Relaxed structures: P63/mmc Tc(0001) on P31c Si3N4(10-10)

20 cells of Tc(0001) on 3 of Si3N4(10-10), with [10-10] along [1-213]; the film is strained by +1.7% and −0.9% in the plane and −0.1% along its normal. The learned potential PET-MAD placed the film on the substrate, for up to three pairs of terminations. DFT then relaxed up to 6 Å on each side of the interface, with the rest of the substrate held and the rest of the film rigid, and the same atoms of each slab alone.

The interface (N144Si108Tc120), relaxed in r2SCAN+rVV10:
372
Lattice="5.6136 7.7442 0 -11.2272 7.7442 0 0 0 46.08" pbc="T T F"
N -4.771 6.242 6.837
N 0.843 6.242 6.837
N -4.771 13.986 6.837
N -9.709 9.035 7.02
N -4.096 9.035 7.02
N 1.518 9.035 7.02
N -2.829 3.973 7.418
N 2.784 3.973 7.418
N -2.829 11.717 7.418
Si -10.549 7.752 7.528
Si -4.936 7.752 7.528
Si 0.678 7.752 7.528
Si -3.775 5.329 7.72
Si 1.839 5.329 7.72
Si -3.774 13.073 7.72
Si 1.753 2.566 8.029
Si -3.86 10.31 8.029
Si 1.753 10.31 8.029
Si -1.454 3.574 8.687
Si -7.068 11.318 8.687
Si -1.454 11.318 8.687
N 0.137 2.799 8.924
N -5.476 10.543 8.924
N 0.137 10.543 8.924
N -5.782 7.744 9.07
N -0.168 7.744 9.07
N 5.445 7.744 9.07
N -2.599 2.407 9.227
N -8.212 10.151 9.227
N -2.599 10.151 9.227
N -4.07 5.553 9.393
N 1.544 5.553 9.393
N -4.07 13.297 9.393
N -6.954 5.07 9.592
N -1.34 5.07 9.592
N -6.954 12.814 9.592
Si -5.631 6.179 9.847
Si -0.017 6.179 9.847
Si -5.631 13.924 9.847
Si -0.034 1.431 10.115
Si -5.647 9.175 10.115
Si -0.034 9.175 10.115
Si -2.817 5.232 10.51
Si 2.796 5.232 10.51
Si -2.817 12.976 10.51
Si -2.828 2.238 10.877
Si -8.442 9.982 10.877
Si -2.828 9.982 10.877
N -9.785 8.925 11.089
N -4.171 8.925 11.089
N 1.443 8.925 11.089
N -1.266 1.651 11.376
N -6.88 9.395 11.376
N -1.266 9.395 11.376
N -3.12 3.848 11.48
N 2.494 3.848 11.48
N -5.433 6.541 11.535
N 0.181 6.541 11.535
N -3.12 11.592 11.48
N -5.433 14.285 11.535
N -8.233 6.516 11.63
N -2.62 6.516 11.63
N 2.994 6.516 11.63
Si -9.64 7.454 11.991
Si -4.027 7.454 11.991
Si 1.587 7.454 11.991
Si -6.78 6.429 12.577
Si -1.166 6.429 12.577
Si 4.447 6.429 12.577
Si -1.166 1.629 13.12
Si -2.808 4.094 13.148
Si 2.806 4.094 13.148
Si -6.78 9.373 13.12
Si -1.166 9.373 13.12
Si -2.808 11.838 13.148
N -6.89 4.9 13.393
N -1.277 4.9 13.393
N -6.89 12.644 13.393
N -2.589 2.452 13.677
N 0.218 2.452 13.719
N -9.584 7.744 13.698
N -6.777 7.744 13.698
N -3.97 7.744 13.698
N -1.163 7.744 13.698
N 1.644 7.744 13.698
N 4.45 7.744 13.698
N -8.203 10.196 13.677
N -5.396 10.196 13.719
N -2.589 10.196 13.677
N 0.218 10.196 13.719
N -4.083 4.9 14.003
N 1.53 4.9 14.003
N -4.083 12.644 14.003
Si -5.615 4.094 14.247
Si -0.001 4.094 14.247
Si -5.615 11.838 14.247
Si -9.587 9.373 14.276
Si -3.973 9.373 14.276
Si 1.64 9.373 14.276
Si -3.973 6.429 14.819
Si 1.64 6.429 14.819
Si -3.973 14.173 14.819
Si -6.78 7.431 15.398
Si -1.166 7.431 15.398
Si 4.447 7.431 15.398
N -8.203 6.536 15.832
N -5.396 6.5 15.811
N -2.589 6.536 15.832
N 0.218 6.5 15.811
N 3.024 6.536 15.832
N -5.396 14.244 15.811
N -0.316 3.872 15.934
N -5.929 11.616 15.934
N -0.316 11.616 15.934
N -9.697 9.431 16.009
N -4.083 9.431 16.009
N 1.53 9.431 16.009
N -1.277 1.158 16.314
N -6.89 8.902 16.314
N -1.277 8.902 16.314
Si -0.001 2.301 16.584
Si -5.615 10.045 16.584
Si -0.001 10.045 16.584
Si -5.615 5.221 16.968
Si -0.001 5.221 16.968
Si -5.615 12.966 16.968
Si -8.422 9.093 17.134
Si -2.808 9.093 17.134
Si 2.806 9.093 17.134
Si -8.422 6.173 17.518
Si -2.808 6.173 17.518
Si 2.806 6.173 17.518
N -4.083 5.03 17.789
N 1.53 5.03 17.789
N -4.083 12.774 17.789
N -6.89 5.559 18.094
N -1.277 5.559 18.094
N -6.89 13.303 18.094
N -8.736 7.744 18.169
N -3.123 7.744 18.169
N 2.491 7.744 18.169
N -2.589 2.628 18.292
N 0.218 2.664 18.271
N -8.203 10.372 18.292
N -5.396 10.409 18.271
N -2.589 10.372 18.292
N 0.218 10.409 18.271
Si -3.973 3.558 18.705
Si 1.64 3.558 18.705
Si -3.973 11.303 18.705
Si -1.166 2.557 19.283
Si -6.78 10.301 19.283
Si -1.166 10.301 19.283
Si -6.78 5.501 19.826
Si -1.166 5.501 19.826
Si -6.78 13.245 19.826
Si -8.422 7.966 19.855
Si -2.808 7.966 19.855
Si 2.806 7.966 19.855
N -1.277 1.028 20.099
N -6.89 8.772 20.099
N -1.277 8.772 20.099
N -3.97 3.872 20.405
N -1.163 3.872 20.405
N 1.644 3.872 20.405
N -8.203 6.324 20.384
N -5.396 6.324 20.426
N -2.589 6.324 20.384
N 0.218 6.324 20.426
N 3.025 6.324 20.384
N -6.777 11.616 20.405
N -3.97 11.616 20.405
N -1.163 11.616 20.405
N -5.396 14.068 20.426
N -9.697 8.772 20.71
N -4.083 8.772 20.71
N 1.53 8.772 20.71
Si -0.001 0.222 20.954
Si -3.973 5.501 20.983
Si 1.64 5.501 20.983
Si -5.615 7.966 20.954
Si -0.001 7.966 20.954
Si -3.973 13.245 20.983
Si 1.657 2.557 21.527
Si -3.975 10.298 21.503
Si 1.645 10.304 21.505
Si -1.153 3.565 22.118
Si -6.768 11.297 22.113
Si -1.179 11.292 22.103
N 0.249 2.643 22.522
N -2.58 2.658 22.501
N -5.381 10.354 22.5
N -2.594 10.375 22.502
N 0.224 10.376 22.483
N -5.952 7.723 22.628
N -0.339 7.741 22.646
N -8.187 10.389 22.554
N 1.509 5.54 22.718
N -4.073 5.573 22.706
N 5.323 7.763 22.665
N -4.098 13.322 22.714
N -6.882 12.773 23.03
N -6.925 4.998 23.052
N -1.285 5.017 23.089
Si -5.62 6.146 23.263
Si -0.001 6.181 23.331
Si -5.61 13.937 23.331
Si -5.576 9.059 23.642
Si 0.014 9.109 23.639
Si 0.072 1.368 23.693
Si 2.803 5.236 23.828
Si -2.828 5.267 23.888
Si -2.858 12.975 23.862
Si -2.836 2.305 24.166
Si -8.385 10 24.249
Si -2.863 10.014 24.169
N -4.079 8.829 24.509
N 1.515 8.902 24.466
N -9.67 8.886 24.596
N -1.242 1.839 24.73
N -1.259 9.612 24.721
N -3.276 3.868 24.824
N -6.794 9.482 24.786
N -3.323 11.571 24.8
N 2.522 3.857 24.882
N -5.377 6.424 24.933
N 3.004 6.578 24.883
N -8.229 6.461 25.047
N 0.224 6.555 25.022
N -2.579 6.536 25.06
N -5.416 14.254 25.05
Si 1.654 7.48 25.55
Si -4.035 7.37 25.593
Si -9.592 7.411 25.716
Si -6.761 6.324 25.921
Si 4.35 6.532 25.931
Si -1.155 6.622 26.02
Si -1.319 1.872 26.432
Si -3.887 3.625 26.413
Si -1.174 9.721 26.421
Si -6.323 9.458 26.462
Si -3.743 11.573 26.463
Si 2.669 4.014 26.57
N -2.994 2.182 26.766
N -6.671 4.961 27.008
N -6.542 7.689 26.985
N 4.249 7.895 27.02
N -1.013 8.084 27.035
N -2.828 10.082 26.96
N -7.282 12.965 27.041
N -7.748 10.283 27.18
N -1.127 5.537 27.361
Tc 2.362 8.12 28.011
Tc -4.754 7.419 28.097
Tc -5.034 4.584 28.221
Tc -4.625 10.086 28.219
Tc 2.195 5.451 28.448
Tc -9.587 7.625 28.431
Tc 0.195 9.561 28.382
Tc -1.943 11.419 28.358
Tc 1.87 2.619 28.548
Tc -0.316 4.108 28.491
Tc -2.756 5.745 28.542
Tc -0.055 6.893 28.52
Tc -2.475 8.502 28.481
Tc -4.259 12.793 28.499
Tc -0.454 1.441 28.556
Tc -7.177 6.232 28.551
Tc -6.711 11.614 28.554
Tc -6.482 14.276 28.6
Tc -2.853 2.935 28.716
Tc -7.074 8.81 28.739
Tc 1.271 4.164 30.544
Tc 1.547 6.859 30.526
Tc -0.773 8.373 30.526
Tc -0.411 11.063 30.456
Tc -5.169 11.469 30.531
Tc -2.691 12.641 30.538
Tc 1.005 1.394 30.64
Tc -1.244 2.969 30.626
Tc -3.548 4.472 30.639
Tc 3.744 5.271 30.6
Tc -0.999 5.657 30.601
Tc -5.7 6.062 30.568
Tc -3.252 7.231 30.564
Tc 4.019 7.996 30.617
Tc -5.409 8.776 30.591
Tc 1.794 9.467 30.598
Tc -2.932 9.96 30.627
Tc -8.057 7.593 30.674
Tc -7.752 10.349 30.69
Tc -4.928 14.216 30.65
Tc -0.604 1.492 32.846
Tc 1.919 2.672 32.84
Tc -2.857 3.057 32.824
Tc -5.129 4.582 32.843
Tc 2.205 5.374 32.834
Tc -2.573 5.767 32.822
Tc -7.326 6.126 32.815
Tc 4.743 6.542 32.831
Tc -0.039 6.935 32.801
Tc -4.846 7.301 32.831
Tc -2.307 8.452 32.802
Tc -7.044 8.863 32.818
Tc 0.224 9.652 32.802
Tc -4.546 10.008 32.825
Tc -2.007 11.158 32.807
Tc -4.223 12.722 32.834
Tc -0.324 4.218 32.862
Tc -9.557 7.699 32.902
Tc 2.495 8.085 32.891
Tc -6.751 11.587 32.865
Tc 0.969 1.411 34.959
Tc -1.276 2.959 34.959
Tc 1.25 4.121 34.959
Tc -3.522 4.508 34.959
Tc 3.776 5.283 34.959
Tc -0.995 5.67 34.959
Tc -5.767 6.057 34.959
Tc 1.531 6.832 34.959
Tc -3.241 7.219 34.959
Tc -8.012 7.606 34.959
Tc 4.057 7.993 34.959
Tc -0.715 8.38 34.959
Tc -5.486 8.768 34.959
Tc 1.811 9.542 34.959
Tc -2.96 9.929 34.959
Tc -7.732 10.316 34.959
Tc -0.434 11.091 34.959
Tc -5.206 11.478 34.959
Tc -2.68 12.64 34.959
Tc -4.925 14.188 34.959
Tc -0.61 1.508 37.16
Tc 1.917 2.669 37.16
Tc -2.855 3.056 37.16
Tc -0.329 4.218 37.16
Tc -5.1 4.605 37.16
Tc 2.197 5.38 37.16
Tc -2.574 5.767 37.16
Tc -7.346 6.154 37.16
Tc 4.723 6.541 37.16
Tc -0.048 6.928 37.16
Tc -4.82 7.316 37.16
Tc -9.591 7.703 37.16
Tc 2.478 8.09 37.16
Tc -2.294 8.477 37.16
Tc -7.065 8.864 37.16
Tc 0.233 9.639 37.16
Tc -4.539 10.026 37.16
Tc -2.013 11.188 37.16
Tc -6.784 11.575 37.16
Tc -4.258 12.737 37.16
Tc 0.962 1.415 39.251
Tc -1.284 2.964 39.251
Tc 1.242 4.126 39.251
Tc -3.529 4.513 39.251
Tc 3.768 5.287 39.251
Tc -1.003 5.675 39.251
Tc -5.775 6.062 39.251
Tc 1.523 6.836 39.251
Tc -3.249 7.223 39.251
Tc -8.02 7.611 39.251
Tc 4.049 7.998 39.251
Tc -0.723 8.385 39.251
Tc -5.494 8.772 39.251
Tc 1.804 9.547 39.251
Tc -2.968 9.934 39.251
Tc -7.739 10.321 39.251
Tc -0.442 11.095 39.251
Tc -5.213 11.483 39.251
Tc -2.687 12.644 39.251
Tc -4.933 14.193 39.251

The strained slab of P63/mmc Tc(0001) alone (Tc120), relaxed in r2SCAN+rVV10:
120
Lattice="5.6136 7.7442 0 -11.2272 7.7442 0 0 0 24" pbc="T T F"
Tc -0.585 1.556 6.649
Tc 1.941 2.718 6.649
Tc -2.831 3.105 6.649
Tc -0.304 4.267 6.649
Tc -5.076 4.654 6.649
Tc 2.222 5.428 6.649
Tc -2.55 5.815 6.649
Tc -7.322 6.203 6.649
Tc 4.748 6.59 6.649
Tc -0.024 6.977 6.649
Tc -4.795 7.364 6.649
Tc -9.567 7.751 6.649
Tc 2.502 8.139 6.649
Tc -2.269 8.526 6.649
Tc -7.041 8.913 6.649
Tc 0.257 9.688 6.649
Tc -4.515 10.075 6.649
Tc -1.989 11.236 6.649
Tc -6.76 11.623 6.649
Tc -4.234 12.785 6.649
Tc 0.998 1.443 8.674
Tc -1.247 2.991 8.674
Tc 1.279 4.153 8.674
Tc -3.493 4.54 8.674
Tc 3.805 5.315 8.674
Tc -0.967 5.702 8.674
Tc -5.738 6.089 8.674
Tc 1.559 6.864 8.674
Tc -3.212 7.251 8.674
Tc -7.984 7.638 8.674
Tc 4.086 8.025 8.674
Tc -0.686 8.412 8.674
Tc -5.458 8.8 8.674
Tc 1.84 9.574 8.674
Tc -2.931 9.961 8.674
Tc -7.703 10.348 8.674
Tc -0.405 11.123 8.674
Tc -5.177 11.51 8.674
Tc -2.651 12.672 8.674
Tc -4.896 14.22 8.674
Tc -0.582 1.51 10.97
Tc -2.827 3.059 10.97
Tc -0.301 4.221 10.97
Tc -5.073 4.608 10.97
Tc 2.225 5.383 10.97
Tc -2.547 5.77 10.97
Tc -7.318 6.157 10.97
Tc -0.02 6.931 10.97
Tc -4.792 7.319 10.97
Tc -9.564 7.706 10.97
Tc 2.506 8.093 10.97
Tc -2.266 8.48 10.97
Tc -7.038 8.867 10.97
Tc 0.26 9.642 10.97
Tc -4.511 10.029 10.97
Tc -9.283 10.416 10.97
Tc -1.985 11.191 10.97
Tc -6.757 11.578 10.97
Tc -4.231 12.74 10.97
Tc -6.476 14.288 10.97
Tc 0.986 1.416 13.076
Tc -1.259 2.965 13.076
Tc 1.267 4.127 13.076
Tc -3.505 4.514 13.076
Tc 3.793 5.288 13.076
Tc -0.979 5.676 13.076
Tc -5.75 6.063 13.076
Tc 1.547 6.837 13.076
Tc -3.224 7.224 13.076
Tc -7.996 7.612 13.076
Tc 4.074 7.999 13.076
Tc -0.698 8.386 13.076
Tc -5.47 8.773 13.076
Tc 1.828 9.548 13.076
Tc -2.944 9.935 13.076
Tc -7.715 10.322 13.076
Tc -0.417 11.096 13.076
Tc -5.189 11.484 13.076
Tc -2.663 12.645 13.076
Tc -4.908 14.194 13.076
Tc -0.593 1.513 15.276
Tc 1.933 2.675 15.276
Tc -2.838 3.062 15.276
Tc -0.312 4.224 15.276
Tc -5.084 4.611 15.276
Tc 2.214 5.385 15.276
Tc -2.557 5.773 15.276
Tc -7.329 6.16 15.276
Tc 4.74 6.547 15.276
Tc -0.031 6.934 15.276
Tc -4.803 7.321 15.276
Tc -9.574 7.708 15.276
Tc 2.495 8.096 15.276
Tc -2.277 8.483 15.276
Tc -7.048 8.87 15.276
Tc 0.249 9.645 15.276
Tc -4.522 10.032 15.276
Tc -1.996 11.193 15.276
Tc -6.768 11.581 15.276
Tc -4.241 12.742 15.276
Tc 0.978 1.421 17.367
Tc -1.267 2.97 17.367
Tc 1.259 4.131 17.367
Tc -3.513 4.518 17.367
Tc 3.785 5.293 17.367
Tc -0.986 5.68 17.367
Tc -5.758 6.067 17.367
Tc 1.54 6.842 17.367
Tc -3.232 7.229 17.367
Tc -8.003 7.616 17.367
Tc 4.066 8.003 17.367
Tc -0.706 8.39 17.367
Tc -5.477 8.778 17.367
Tc 1.821 9.552 17.367
Tc -2.951 9.939 17.367
Tc -7.723 10.327 17.367
Tc -0.425 11.101 17.367
Tc -5.197 11.488 17.367
Tc -2.67 12.65 17.367
Tc -4.916 14.199 17.367
